Relaxed point defects in CdPb4Te5 (I4/m)

Each is one defect in a periodic cell, named by the atoms that it adds and removes. Nearby atoms may have rearranged, and its site needn't be the most stable one. Unless it was free, the lattice is the bulk crystal's, which may come from another functional.

One interstitial H atom (Cd4HPb16Te20, net moment 0.7 μB), relaxed in r2SCAN+rVV10 with the lattice free:
41
Lattice="0 -10.1056 6.4782 10.1055 0 6.4783 0 10.1055 6.4783" pbc="T T T"
Cd 0.026 -0.038 0.263
Pb 1.001 -3.074 3.214
Te 0.026 -0.038 3.222
Pb 3.068 0.926 3.225
Te 1.022 -2.902 6.423
Te 7.268 -1.033 6.423
Te 2.912 0.955 6.426
Pb 6.061 1.934 6.448
Pb 1.998 4.034 6.448
Te 1.019 7.182 6.426
Pb 2.005 -6.064 6.452
Pb 4.105 -2.017 6.452
Cd 0.026 -0.038 6.741
H 5.079 5.015 7.995
Cd 5.079 -5.09 9.487
Te 6.061 -7.992 9.67
Te 2.178 -6.072 9.67
Te 7.981 -4.108 9.67
Pb 0.99 -3.079 9.704
Te 4.097 -2.189 9.67
Pb 7.091 -1.001 9.704
Te 0.026 -0.038 9.7
Pb 3.063 0.937 9.692
Te 6.065 2.101 9.671
Pb 9.158 2.999 9.692
Te 2.165 4.029 9.671
Te 7.993 6.001 9.671
Te 4.093 7.929 9.671
Cd 5.079 5.015 10.002
Te 5.079 -5.09 12.654
Te 9.14 -7.257 12.905
Pb 8.161 -4.109 12.927
Pb 4.098 -2.009 12.927
Te 7.246 -1.03 12.905
Te 2.89 0.958 12.901
Pb 6.053 1.941 12.93
Te 9.136 2.826 12.901
Te 5.079 5.015 12.933
Pb 8.153 5.989 12.93
Pb 7.096 -1.012 16.17
Pb 9.168 3.004 16.182
